Relaxed point defects in BaAl2Te4 (Cccm)

Each is one defect in a periodic cell, named by the atoms that it adds and removes. Nearby atoms may have rearranged, and its site needn't be the most stable one. Unless it was free, the lattice is the bulk crystal's, which may come from another functional.

Te in place of one Ba atom (Al16Ba7Te33, charge -2), loosely relaxed in r2SCAN+rVV10:
56
Lattice="13.4396 0 0 6.7198 -12.0981 0 6.7198 0 -12.134" pbc="T T T"
Te 18.654 -11.142 -12.06
Al 16.822 -9.24 -12.063
Al 23.535 -9.095 -12.083
Te 11.803 -7.082 -12.087
Te 8.288 -1.054 -12.097
Te 25.171 -11.137 -11.915
Al 13.482 -9.116 -11.934
Te 18.596 -3.464 -10.211
Te 11.808 -2.896 -10.198
Te 21.822 -8.87 -10.098
Te 15.206 -9.279 -10.003
Ba 16.811 -6.224 -9.125
Ba 10.048 -5.845 -9.097
Ba 14.077 -0.003 -9.09
Te 17.996 -0.012 -8.979
Te 8.469 -2.768 -8.204
Te 15.107 -3.248 -8.109
Te 18.54 -9.202 -8.022
Te 11.881 -8.581 -8.041
Al 6.76 -2.989 -6.264
Al 10.096 -2.844 -6.153
Te 4.96 -0.984 -6.205
Te 11.935 -0.953 -6.151
Te 14.993 -11.053 -6.135
Al 10.175 -8.948 -6.108
Te 8.386 -6.975 -6.053
Te 18.534 -5.032 -6.119
Al 13.445 -3.115 -6.066
Al 16.784 -3.055 -6.1
Al 16.81 -9.206 -6.014
Al 20.183 -9.011 -5.996
Al 13.491 -8.896 -6.04
Te 15.307 -7.012 -5.984
Te 11.649 -4.99 -6.029
Te 21.926 -10.981 -5.922
Te 8.372 -2.912 -4.155
Te 18.497 -9.141 -3.973
Te 11.791 -8.967 -4.012
Te 15.134 -3.095 -4.048
Ba 13.458 -12.02 -3.087
Ba 9.969 -6.057 -3.051
Ba 16.986 -6.059 -3.045
Ba 13.441 -0.073 -2.97
Te 11.789 -3.144 -2.105
Te 5.081 -2.976 -2.12
Te 15.175 -9.05 -2.016
Te 8.375 -9.188 -1.923
Te 11.671 -7.106 -0.078
Te 15.302 -5.092 -0.118
Al 13.489 -3.203 -0.077
Al 6.749 -3.091 -0.081
Al 3.381 -2.905 -0.087
Te 8.484 -1.11 -0.138
Al 13.461 -8.994 -0.017
Te 8.402 -5.125 -0.041
Al 10.175 -3.145 -0.011

Te in place of one Ba atom (Al16Ba7Te33, charge -4), loosely relaxed in r2SCAN+rVV10:
56
Lattice="13.4396 0 0 6.7198 -12.0981 0 6.7198 0 -12.134" pbc="T T T"
Te 25.372 -11.071 -12.056
Te 18.596 -11.015 -12.13
Al 23.602 -9.172 -12.108
Al 16.847 -9.053 -12.124
Al 20.198 -3.144 -12.08
Al 16.871 -2.988 -12.091
Te 8.373 -1.044 -12.071
Te 21.821 -8.91 -10.161
Te 11.817 -3.015 -10.175
Te 15.192 -9.039 -10.117
Te 18.538 -3.012 -10.089
Te 23.615 -12.087 -9.104
Ba 10.175 -6.069 -9.072
Ba 16.894 -6.04 -9.102
Ba 13.686 -0.013 -9.081
Te 11.813 -9.105 -8.075
Te 8.47 -3.038 -8.075
Te 18.542 -9.083 -8.004
Te 15.125 -3.147 -7.996
Te 15.098 -11.072 -6.089
Al 10.151 -9.144 -6.072
Al 13.48 -8.975 -6.093
Al 6.786 -3.072 -6.056
Al 10.12 -3.032 -6.064
Al 16.819 -9.141 -5.999
Te 8.48 -7.052 -6.038
Te 15.246 -7.008 -6.04
Te 11.753 -5.133 -6.015
Te 18.494 -5.058 -6.041
Al 13.487 -3.178 -5.987
Al 16.868 -2.936 -6.014
Te 11.867 -1.075 -6.024
Te 5.182 -1.023 -6.011
Te 21.802 -11.073 -5.918
Al 20.191 -9.014 -5.949
Te 11.82 -9.039 -4.021
Te 18.485 -9.047 -3.955
Te 8.468 -3.047 -4.011
Te 15.162 -3.036 -3.973
Ba 6.768 -0.004 -3.054
Ba 16.838 -6.056 -3.024
Ba 10.111 -6.047 -3.037
Ba 20.181 -12.093 -2.934
Te 8.509 -9.049 -2.066
Te 5.049 -3.06 -2.103
Te 15.203 -9.091 -2.045
Te 11.814 -3.066 -2.018
Al 13.493 -8.912 -0.056
Te 11.758 -6.958 -0.061
Al 6.745 -3.124 -0.097
Al 3.387 -2.964 -0.054
Te 8.36 -1.066 -0.083
Al 6.814 -9.022 -0.025
Te 5.061 -7.045 -0.017
Te 8.488 -5.079 -0.023
Te 15.259 -5.095 -0.028

Te in place of one Ba atom (Al16Ba7Te33, charge -1, atomic moments summing to 0.6 μB), loosely relaxed in r2SCAN+rVV10:
56
Lattice="13.4396 0 0 6.7198 -12.0981 0 6.7198 0 -12.134" pbc="T T T"
Te 18.591 -11.103 -12.12
Al 16.817 -9.156 -12.066
Al 23.527 -9.113 -12.064
Al 20.184 -8.996 -12.13
Te 11.766 -7.071 -12.081
Te 8.328 -0.993 -12.081
Te 25.252 -11.11 -11.969
Al 13.52 -9.034 -11.986
Te 18.523 -3.229 -10.165
Te 11.785 -2.954 -10.181
Te 21.828 -8.978 -10.069
Te 15.192 -9.201 -10.018
Ba 16.782 -6.146 -9.111
Ba 10.053 -5.946 -9.097
Ba 13.63 0.001 -9.104
Te 18.431 -0.001 -9.09
Te 8.478 -2.873 -8.194
Te 15.118 -3.117 -8.139
Te 18.515 -9.138 -8.03
Te 11.813 -8.859 -8.05
Al 6.8 -3.065 -6.228
Te 5.087 -0.991 -6.226
Te 15.055 -11.115 -6.131
Al 10.125 -9.043 -6.058
Te 11.727 -5.051 -6.06
Te 18.493 -5.033 -6.132
Al 13.462 -3.104 -6.084
Al 16.809 -2.995 -6.14
Al 10.1 -2.945 -6.145
Te 11.869 -0.996 -6.091
Te 21.88 -11.063 -6.018
Al 16.802 -9.203 -6.009
Al 13.492 -9.011 -6.042
Al 20.181 -9.033 -6.013
Te 15.232 -7.052 -6.009
Te 8.413 -7.018 -6.036
Te 15.168 -3.055 -4.08
Te 8.399 -2.995 -4.125
Te 18.502 -9.123 -3.982
Te 11.787 -9.044 -4.013
Ba 13.508 -12.06 -3.079
Ba 10.051 -6.056 -3.042
Ba 16.914 -6.052 -3.042
Ba 13.499 -0.046 -2.993
Te 11.793 -3.068 -2.07
Te 5.073 -2.989 -2.099
Te 8.404 -9.112 -1.956
Te 15.179 -9.066 -1.995
Te 15.237 -5.05 -0.075
Al 6.738 -3.076 -0.06
Al 3.365 -2.898 -0.075
Te 8.428 -1.042 -0.058
Te 11.723 -7.051 -0.022
Te 8.421 -5.085 -0.047
Al 10.124 -3.056 -0.028
Al 13.487 -3.097 -0.036

Te in place of one Ba atom (Al16Ba7Te33, charge -3, atomic moments summing to 0.5 μB), relaxed in r2SCAN+rVV10:
56
Lattice="13.4396 0 0 6.7198 -12.0981 0 6.7198 0 -12.134" pbc="T T T"
Te 18.585 -11.06 -12.132
Al 16.838 -9.091 -12.095
Te 21.942 -5.048 -12.125
Al 20.203 -3.068 -12.072
Al 16.858 -3.01 -12.109
Te 8.38 -0.997 -12.032
Te 11.817 -3.023 -10.154
Te 15.173 -9.087 -10.094
Te 21.869 -8.967 -10.149
Te 18.512 -3.09 -10.091
Ba 20.387 -12.095 -9.081
Te 23.681 -12.09 -9.077
Ba 16.864 -6.101 -9.105
Ba 10.141 -6.006 -9.091
Te 11.805 -9.004 -8.08
Te 8.459 -3.001 -8.078
Te 18.551 -9.076 -8.02
Te 15.16 -3.117 -8.02
Te 15.11 -11.114 -6.127
Al 10.139 -9.107 -6.069
Al 13.489 -9.044 -6.097
Al 6.798 -3.082 -6.05
Al 10.118 -3.009 -6.075
Te 11.856 -1.038 -6.051
Al 16.819 -9.169 -6.019
Al 20.184 -8.991 -5.956
Te 15.211 -7.055 -6.043
Te 8.469 -7.025 -6.029
Te 11.78 -5.089 -6.032
Te 18.508 -5.069 -6.035
Al 13.487 -3.116 -6.014
Al 16.884 -2.958 -6.007
Te 5.178 -1.041 -5.991
Te 21.809 -11.043 -5.922
Te 11.827 -9.073 -4.035
Te 18.476 -9.052 -3.968
Te 8.483 -3.068 -4.01
Te 15.157 -3.029 -3.993
Ba 6.779 -0.012 -3.063
Ba 20.208 -12.091 -2.951
Ba 10.154 -6.057 -3.021
Ba 16.823 -6.054 -3.019
Te 5.048 -3.058 -2.079
Te 15.174 -9.088 -2.049
Te 8.5 -9.049 -2.037
Te 11.831 -3.042 -2.008
Al 6.741 -3.131 -0.076
Te 8.365 -1.077 -0.101
Te 18.64 -11.053 -0.023
Al 16.883 -9.152 -0.021
Al 6.811 -9.006 -0.001
Al 13.494 -8.979 -0.033
Te 5.052 -7.034 0
Te 11.774 -7.012 -0.012
Te 8.476 -5.092 -0.02
Al 3.382 -2.933 -0.03

Te in place of one Al atom (Al15Ba8Te33, charge +3), relaxed in r2SCAN+rVV10:
56
Lattice="13.4396 0 0 6.7198 -12.0981 0 6.7198 0 -12.134" pbc="T T T"
Al 17.038 -9.147 -12.105
Te 13.464 -9.037 -12.05
Te 11.424 -6.917 -12.131
Al 20.214 -3.13 -12.13
Te 8.346 -1.023 -12.132
Te 18.584 -3.116 -10.103
Te 11.859 -2.98 -10.108
Te 21.761 -8.997 -10.049
Te 15.509 -9.249 -9.913
Ba 13.479 -0.009 -9.12
Ba 10.054 -5.953 -8.966
Ba 16.777 -5.963 -9.05
Ba 6.662 -0.071 -9.04
Te 18.206 -9.152 -8.166
Te 11.747 -9.046 -8.109
Te 8.428 -2.968 -8.091
Te 15.135 -2.994 -8.11
Al 9.942 -9.109 -6.174
Te 21.702 -11.098 -6.132
Al 20.065 -9.042 -6.063
Te 8.288 -7.04 -6.115
Te 18.456 -5.032 -6.115
Al 6.732 -3.051 -6.071
Al 13.447 -3.056 -6.085
Al 10.088 -2.95 -6.052
Al 16.805 -2.947 -6.088
Te 11.79 -0.979 -6.099
Te 14.982 -11.091 -6.021
Al 16.673 -9.112 -6.005
Al 13.356 -9.017 -6.041
Te 15.038 -7.029 -6.039
Te 11.732 -5.039 -6.046
Te 5.07 -0.977 -6.038
Te 15.132 -2.999 -4.056
Te 11.454 -9.167 -4.021
Te 18.422 -9.091 -4.039
Te 8.403 -3.014 -4.035
Ba 16.813 -5.976 -3.195
Ba 10.058 -5.997 -3.099
Ba 13.402 -0.088 -3.093
Ba 6.766 -0.011 -3.035
Te 8.681 -9.232 -2.08
Te 15.032 -8.999 -2.098
Te 11.877 -3.158 -2.036
Te 5.145 -2.99 -2.05
Te 18.262 -11.153 -0.014
Te 11.929 -11.146 -0.014
Al 16.562 -9.089 -0.008
Al 13.448 -8.967 -0.007
Te 11.758 -6.983 -0.001
Te 8.459 -5.085 -0.012
Te 15.481 -5.079 -0.03
Al 6.805 -3.065 -0.011
Al 10.183 -3.066 -0.006
Al 3.516 -2.867 -0.013
Te 8.583 -0.983 -0.01

Te in place of one Al atom (Al15Ba8Te33, charge +1), relaxed in r2SCAN+rVV10:
56
Lattice="13.4396 0 0 6.7198 -12.0981 0 6.7198 0 -12.134" pbc="T T T"
Te 13.462 -9.033 -12.106
Te 21.779 -9.047 -10.065
Te 11.758 -3.013 -10.106
Te 18.484 -3.025 -10.107
Te 15.451 -9.236 -9.963
Ba 16.828 -6.009 -9.08
Ba 6.687 -0.024 -9.076
Ba 13.442 -0.007 -9.083
Ba 10 -6.001 -9.029
Te 18.474 -9.065 -8.076
Te 11.772 -9.045 -8.13
Te 8.403 -2.98 -8.092
Te 15.129 -3.011 -8.104
Te 15.079 -11.096 -6.081
Te 21.804 -11.099 -6.071
Al 10.074 -9.12 -6.105
Al 13.435 -9.02 -6.091
Te 15.141 -7.041 -6.099
Te 11.727 -5.039 -6.07
Te 18.447 -5.039 -6.075
Al 6.72 -3.064 -6.067
Al 13.441 -3.065 -6.083
Al 10.079 -2.956 -6.061
Al 16.797 -2.957 -6.073
Te 5.071 -0.983 -6.064
Te 11.792 -0.984 -6.071
Al 16.795 -9.119 -6.046
Al 20.158 -9.023 -6.038
Te 8.424 -7.043 -6.034
Te 11.73 -9.077 -4.057
Te 18.476 -9.057 -4.013
Te 8.396 -3.028 -4.038
Te 15.109 -3.006 -4.05
Ba 10.122 -6.015 -3.061
Ba 16.745 -6.01 -3.113
Ba 6.738 -0.015 -3.063
Ba 13.422 -0.029 -3.061
Te 8.703 -9.226 -2.148
Te 15.066 -9.065 -2.08
Te 5.048 -3.025 -2.035
Te 11.769 -3.029 -2.033
Te 11.897 -11.154 -0.015
Te 18.239 -11.22 -0.015
Al 10.245 -9.167 0
Al 16.637 -9.107 -0.004
Al 13.45 -9.008 -0.008
Te 11.751 -7.019 0
Te 4.725 -6.933 0
Te 8.436 -5.079 -0.008
Te 15.183 -5.031 -0.015
Al 6.713 -3.1 -0.001
Al 13.437 -3.067 -0.003
Al 10.089 -2.998 -0.004
Al 3.373 -2.932 -0.006
Te 1.619 -0.973 0.001
Te 8.382 -1.012 -0.003

Te in place of one Al atom (Al15Ba8Te33, charge +2, atomic moments summing to 0.6 μB), relaxed in r2SCAN+rVV10:
56
Lattice="13.4396 0 0 6.7198 -12.0981 0 6.7198 0 -12.134" pbc="T T T"
Al 17.001 -9.162 -12.115
Te 13.456 -9.069 -12.067
Te 8.333 -0.991 -12.132
Te 15.21 -0.999 -12.131
Te 21.768 -9.007 -10.059
Te 18.543 -3.088 -10.11
Te 11.808 -2.981 -10.11
Te 15.469 -9.245 -9.943
Ba 16.795 -5.989 -9.058
Ba 6.658 -0.059 -9.051
Ba 13.468 0 -9.1
Ba 10.032 -5.972 -9.002
Te 18.359 -9.094 -8.109
Te 11.759 -9.049 -8.124
Te 8.419 -2.976 -8.093
Te 15.135 -3 -8.109
Te 15.029 -11.089 -6.055
Te 21.755 -11.099 -6.093
Al 10.009 -9.115 -6.139
Al 13.386 -9.018 -6.062
Al 20.105 -9.034 -6.057
Te 8.358 -7.043 -6.078
Te 15.088 -7.037 -6.057
Te 11.732 -5.035 -6.063
Te 18.454 -5.033 -6.097
Al 6.728 -3.055 -6.071
Al 13.447 -3.058 -6.086
Al 10.086 -2.95 -6.058
Al 16.803 -2.951 -6.082
Te 11.793 -0.98 -6.085
Al 16.737 -9.114 -6.023
Te 5.069 -0.98 -6.05
Te 15.123 -3.003 -4.055
Te 11.599 -9.114 -4.039
Te 18.452 -9.075 -4.02
Te 8.401 -3.017 -4.041
Ba 16.785 -5.986 -3.153
Ba 10.089 -5.998 -3.081
Ba 13.4 -0.073 -3.088
Ba 6.759 -0.01 -3.052
Te 8.665 -9.228 -2.098
Te 15.043 -9.01 -2.092
Te 11.829 -3.101 -2.034
Te 5.095 -2.997 -2.042
Te 18.221 -11.209 -0.018
Te 11.92 -11.148 -0.016
Al 16.594 -9.099 -0.01
Al 13.445 -8.976 -0.008
Te 4.752 -6.954 -0.004
Te 11.742 -6.999 -0.006
Te 8.444 -5.08 -0.013
Te 15.332 -5.052 -0.019
Al 6.76 -3.079 -0.008
Al 13.484 -3.116 -0.003
Al 10.143 -3.038 -0.006
Al 3.44 -2.891 -0.011

Ba in place of one Te atom (Al16Ba9Te31, charge +2), relaxed in r2SCAN+rVV10:
56
Lattice="13.4396 0 0 6.7198 -12.0981 0 6.7198 0 -12.134" pbc="T T T"
Te 18.338 -11.107 -12.09
Te 25.432 -11.081 -12.118
Al 23.581 -9.237 -12.084
Al 16.482 -9.148 -12.108
Al 13.775 -9.048 -12.085
Al 13.437 -3.158 -12.127
Al 16.825 -2.926 -12.116
Te 11.795 -7.141 -12.032
Te 15.252 -5.092 -12.03
Te 21.812 -9.225 -10.124
Te 11.713 -3.172 -10.094
Te 18.521 -2.899 -10.115
Ba 13.477 -12.062 -9.122
Ba 9.537 -6.108 -9.14
Ba 13.475 -6.094 -9.123
Ba 17.505 -5.993 -9.052
Ba 13.418 -0.107 -9.134
Te 18.502 -9.213 -8.148
Te 11.76 -9.029 -8.146
Te 15.212 -3.146 -8.091
Te 8.382 -2.976 -8.1
Te 15.254 -7.085 -6.231
Te 11.684 -5.103 -6.177
Te 21.868 -11.15 -6.12
Te 15.057 -11.144 -6.103
Al 16.831 -9.243 -6.134
Al 20.154 -9.128 -6.068
Al 13.466 -9.036 -6.098
Al 13.467 -3.152 -6.072
Al 10.088 -2.957 -6.105
Te 11.864 -1.052 -6.085
Te 5.042 -1.024 -6.079
Al 10.091 -9.134 -6.049
Te 8.385 -7.106 -6.023
Al 16.841 -3.056 -5.992
Al 6.761 -3.036 -6.018
Te 18.561 -5.073 -5.916
Te 18.436 -9.187 -4.074
Te 11.821 -9.034 -4.071
Te 15.103 -3.164 -4.026
Te 8.471 -2.988 -4.032
Ba 16.831 -6.175 -3.011
Ba 10.085 -6.07 -3.036
Ba 6.635 -0.023 -3.006
Ba 13.521 -0.031 -3.04
Te 8.376 -9.054 -2.251
Te 15.158 -9.181 -1.971
Te 5.082 -3.16 -2.036
Te 11.738 -3.023 -2.034
Te 15.09 -5.12 -0.102
Al 3.356 -3.089 -0.055
Al 13.375 -9.133 -0.008
Te 11.62 -7.179 -0.029
Al 13.442 -3.072 -0.043
Te 1.708 -1.062 0.001
Te 8.296 -1.041 -0.002

Ba in place of one Te atom (Al16Ba9Te31, charge +4), relaxed in r2SCAN+rVV10:
56
Lattice="13.4396 0 0 6.7198 -12.0981 0 6.7198 0 -12.134" pbc="T T T"
Al 20.234 -9.138 -12.119
Te 11.644 -7.073 -12.087
Al 13.441 -3.195 -12.099
Al 16.822 -2.971 -12.069
Al 20.168 -3.03 -12.131
Te 15.033 -1.09 -12.09
Te 8.427 -1.003 -12.1
Al 23.459 -9.247 -12.043
Te 15.257 -5.156 -11.984
Te 11.703 -3.166 -10.072
Te 18.518 -2.89 -10.074
Te 21.809 -9.212 -10.025
Ba 13.424 -12.072 -9.073
Ba 9.479 -6.025 -9.056
Ba 13.441 -6.038 -9.074
Ba 17.561 -5.992 -9.028
Ba 13.482 -0.156 -9.049
Te 15.227 -3.158 -8.066
Te 8.367 -2.924 -8.074
Te 18.502 -9.223 -7.972
Te 11.775 -9 -8.007
Te 11.672 -5.094 -6.153
Te 21.895 -11.167 -6.057
Te 15.237 -7.075 -6.144
Al 13.459 -3.148 -6.063
Al 10.079 -2.939 -6.091
Te 11.858 -1.043 -6.063
Te 15.068 -11.144 -6.023
Al 16.792 -9.217 -6.007
Al 10.056 -9.119 -5.966
Al 20.219 -9.138 -5.966
Al 13.49 -9.042 -5.978
Te 8.377 -7.083 -5.959
Al 16.849 -3.061 -5.963
Al 6.744 -3.039 -5.997
Te 5.035 -1.02 -6.033
Te 18.557 -5.085 -5.876
Te 15.089 -3.173 -4.015
Te 8.468 -2.99 -4.021
Te 18.516 -9.178 -3.916
Te 11.761 -9.047 -3.937
Ba 10.091 -5.946 -3.065
Ba 13.539 -0.185 -3.062
Ba 16.737 -6.102 -2.985
Ba 6.729 -0.111 -2.997
Te 8.399 -9.078 -2.293
Te 15.172 -9.194 -2.007
Te 5.081 -3.171 -2.005
Te 11.737 -3.031 -1.985
Al 6.125 -9.032 -1.103
Al 10.603 -9.212 -0.992
Te 18.546 -11.155 -0.058
Te 11.81 -7.117 -0.117
Te 11.804 -11.205 -0.007
Te 15.074 -5.074 -0.047
Al 3.346 -3.052 -0.034

Ba in place of one Te atom (Al16Ba9Te31, charge -2), loosely relaxed in r2SCAN+rVV10:
56
Lattice="13.4396 0 0 6.7198 -12.0981 0 6.7198 0 -12.134" pbc="T T T"
Te 18.325 -10.982 -12.067
Te 11.64 -7.175 -12.055
Al 13.462 -3.186 -12.114
Te 8.426 -1.016 -12.117
Te 15.258 -5.101 -12.035
Al 13.51 -9.343 -11.702
Al 16.492 -8.788 -11.505
Te 21.656 -9.146 -10.22
Te 11.789 -3.206 -10.079
Te 18.541 -2.905 -10.125
Ba 13.383 -11.943 -9.201
Ba 13.772 -7.098 -9.168
Ba 9.692 -6.168 -9.167
Ba 13.445 -0.098 -9.174
Ba 17.53 -6.064 -9.085
Te 11.302 -9.311 -8.368
Te 18.501 -9.281 -8.118
Te 15.242 -3.178 -8.128
Te 8.474 -2.934 -8.13
Al 13.328 -8.65 -6.267
Te 14.923 -10.953 -6.184
Te 11.753 -5.222 -6.197
Te 21.796 -11.212 -6.066
Al 10.052 -9.214 -6.085
Al 16.8 -9.17 -6.103
Al 20.135 -9.156 -6.059
Te 15.657 -6.84 -6.147
Al 13.521 -3.252 -6.122
Al 10.179 -3.045 -6.134
Al 16.896 -3.033 -6.056
Te 11.939 -1.127 -6.092
Te 5.092 -0.978 -6.089
Te 8.364 -7.137 -6.044
Te 18.678 -4.985 -5.952
Al 6.856 -2.954 -6.048
Te 11.717 -9.029 -4.086
Te 15.157 -3.125 -4.064
Te 8.563 -2.932 -4.051
Te 18.447 -9.214 -4.047
Ba 20.257 -12.081 -2.978
Ba 13.353 -12.013 -3.041
Ba 9.985 -6.166 -3.015
Ba 16.935 -6.138 -3.016
Te 15.1 -9.092 -2.075
Te 11.773 -3.052 -2.051
Te 5.107 -3.08 -2.028
Te 8.336 -9.056 -1.751
Te 11.826 -6.888 -0.167
Te 18.332 -11.304 -0.123
Al 13.287 -9.008 -0.115
Te 15.163 -5.044 -0.098
Al 16.739 -9.255 -0.01
Al 13.467 -3.058 -0.045
Al 3.411 -3.02 -0.003
Al 10.121 -2.953 -0.001
Te 8.302 -1.066 -0.039

Ba in place of one Te atom (Al16Ba9Te31, charge +3, atomic moments summing to 0.3 μB), loosely relaxed in r2SCAN+rVV10:
56
Lattice="13.4396 0 0 6.7198 -12.0981 0 6.7198 0 -12.134" pbc="T T T"
Te 18.416 -11.172 -12.124
Te 25.394 -11.103 -12.127
Al 23.552 -9.23 -12.076
Te 11.751 -7.096 -12.064
Al 13.428 -3.182 -12.117
Al 16.813 -2.945 -12.099
Te 15.009 -1.065 -12.127
Te 8.406 -1.042 -12.12
Te 15.255 -5.124 -12.033
Te 21.821 -9.228 -10.1
Te 11.697 -3.14 -10.089
Te 18.516 -2.906 -10.105
Ba 13.412 -12.079 -9.075
Ba 9.485 -6.08 -9.083
Ba 13.459 -6.032 -9.081
Ba 13.466 -0.132 -9.087
Ba 17.519 -5.992 -9.001
Te 18.524 -9.218 -8.147
Te 11.766 -9.043 -8.146
Te 15.226 -3.123 -8.071
Te 8.365 -2.953 -8.085
Te 15.276 -7.081 -6.222
Te 15.054 -11.14 -6.118
Te 21.874 -11.146 -6.088
Al 16.839 -9.249 -6.145
Al 20.157 -9.127 -6.06
Al 13.48 -9.024 -6.104
Te 11.668 -5.093 -6.139
Al 13.461 -3.146 -6.067
Al 10.079 -2.94 -6.099
Te 11.862 -1.044 -6.088
Al 10.103 -9.128 -6.044
Te 8.388 -7.105 -5.98
Al 16.841 -3.063 -5.961
Al 6.756 -3.036 -5.998
Te 5.034 -1.025 -6.047
Te 18.566 -5.077 -5.884
Te 18.431 -9.194 -4.071
Te 11.84 -9.016 -4.07
Te 15.083 -3.171 -4.014
Te 8.476 -2.98 -4.021
Ba 10.122 -6.012 -3.065
Ba 13.492 -0.101 -3.069
Ba 16.794 -6.163 -3.036
Ba 6.684 -0.047 -3.044
Te 8.382 -9.061 -2.255
Te 15.166 -9.183 -1.978
Te 5.076 -3.167 -2.023
Te 11.73 -3.03 -2.015
Al 10.009 -9.202 -0.227
Al 6.826 -9.028 -0.176
Te 15.09 -5.115 -0.087
Al 3.344 -3.069 -0.054
Al 13.423 -9.142 -0.001
Te 11.662 -7.169 -0.038
Al 13.442 -3.071 -0.03

Ba in place of one Te atom (Al16Ba9Te31, charge +1, atomic moments summing to 0.4 μB), loosely relaxed in r2SCAN+rVV10:
56
Lattice="13.4396 0 0 6.7198 -12.0981 0 6.7198 0 -12.134" pbc="T T T"
Te 18.41 -11.118 -12.116
Te 25.388 -11.072 -12.109
Al 23.56 -9.229 -12.093
Te 11.606 -7.05 -12.075
Te 15.278 -5.097 -12.078
Al 16.843 -2.922 -12.124
Al 16.554 -9.086 -11.878
Al 13.711 -8.947 -11.798
Te 21.808 -9.235 -10.116
Te 11.744 -3.177 -10.101
Te 18.524 -2.891 -10.109
Ba 13.487 -12.018 -9.157
Ba 13.525 -6.252 -9.244
Ba 9.528 -6.108 -9.165
Ba 17.5 -6.053 -9.122
Ba 13.425 -0.124 -9.138
Te 18.503 -9.235 -8.15
Te 11.734 -9.076 -8.147
Te 15.197 -3.178 -8.118
Te 8.392 -2.967 -8.114
Te 15.246 -7.098 -6.219
Te 11.685 -5.128 -6.179
Te 15.048 -11.152 -6.105
Te 21.848 -11.156 -6.101
Al 16.828 -9.249 -6.138
Al 10.075 -9.142 -6.058
Al 20.154 -9.118 -6.076
Al 13.451 -9.047 -6.108
Al 13.465 -3.178 -6.093
Al 10.099 -2.976 -6.117
Te 11.877 -1.067 -6.074
Te 5.059 -1.041 -6.088
Te 8.391 -7.1 -6.025
Te 18.541 -5.091 -5.952
Al 6.761 -3.065 -6.043
Al 16.836 -3.062 -6.032
Te 18.439 -9.165 -4.081
Te 11.802 -9.058 -4.078
Te 15.108 -3.127 -4.053
Te 8.466 -3.003 -4.053
Ba 20.246 -12.075 -3.004
Ba 16.787 -6.165 -3.031
Ba 10.094 -6.103 -3.031
Ba 6.636 -0.045 -3.011
Te 11.737 -2.999 -2.054
Te 15.164 -9.202 -2
Te 8.337 -8.999 -2.002
Te 5.093 -3.168 -2.041
Te 11.752 -7.116 -0.089
Te 15.069 -5.078 -0.117
Al 3.367 -3.086 -0.052
Al 13.435 -3.037 -0.053
Al 13.402 -9.136 -0.023
Al 6.738 -3.168 -0.002
Te 8.309 -1.05 -0.005
Te 1.726 -1.043 -0.002

Al in place of one Te atom (Al17Ba8Te31, charge +1), relaxed in r2SCAN+rVV10:
56
Lattice="13.4396 0 0 6.7198 -12.0981 0 6.7198 0 -12.134" pbc="T T T"
Al 13.051 -9.243 -12.071
Al 17.185 -8.913 -12.081
Te 11.62 -7.099 -12.114
Te 15.166 -5.139 -12.075
Al 13.41 -3.168 -12.096
Al 16.781 -3.021 -12.124
Al 20.171 -3.033 -12.122
Al 10.107 -2.882 -12.1
Te 15.026 -1.086 -12.127
Te 8.348 -0.914 -12.072
Al 15.123 -9.111 -10.661
Te 21.836 -9.068 -10.077
Te 11.756 -3.016 -10.062
Te 18.473 -3.024 -10.103
Ba 10.017 -6.007 -9.077
Ba 17 -6.032 -9.098
Ba 6.487 -0.012 -9.093
Ba 13.484 -0.028 -9.073
Te 18.493 -9.117 -8.126
Te 11.77 -9.016 -8.133
Te 15.142 -3.077 -8.086
Te 8.39 -2.964 -8.084
Te 15.058 -11.09 -6.185
Te 15.17 -7.051 -6.166
Te 21.826 -11.098 -6.055
Al 10.089 -9.116 -6.092
Al 16.804 -9.141 -6.105
Al 13.428 -9.001 -6.09
Al 20.154 -9.035 -6.073
Te 11.703 -5.05 -6.07
Al 13.439 -3.094 -6.072
Al 10.078 -2.951 -6.062
Te 11.813 -0.995 -6.062
Te 8.423 -7.054 -6.044
Te 18.469 -5.051 -6.031
Al 6.73 -3.062 -6.048
Al 16.787 -2.991 -6.04
Te 5.048 -1.003 -6.02
Te 11.744 -9.064 -4.053
Te 18.465 -9.084 -4.056
Te 8.409 -3.015 -4.024
Te 15.093 -3.037 -4.024
Ba 16.783 -6.042 -3.06
Ba 6.754 -0.016 -3.063
Ba 10.074 -6.06 -3.039
Ba 13.463 -0.006 -3.043
Te 15.119 -9.077 -2.104
Te 5.042 -3.028 -2.007
Te 11.76 -3.025 -2.009
Te 8.399 -9.074 -1.637
Te 18.255 -11.301 -0.093
Te 11.972 -6.848 -0.075
Te 11.905 -11.05 -0.002
Al 16.695 -9.176 -0.023
Al 13.541 -8.968 -0.023
Te 15.21 -4.964 -0.004
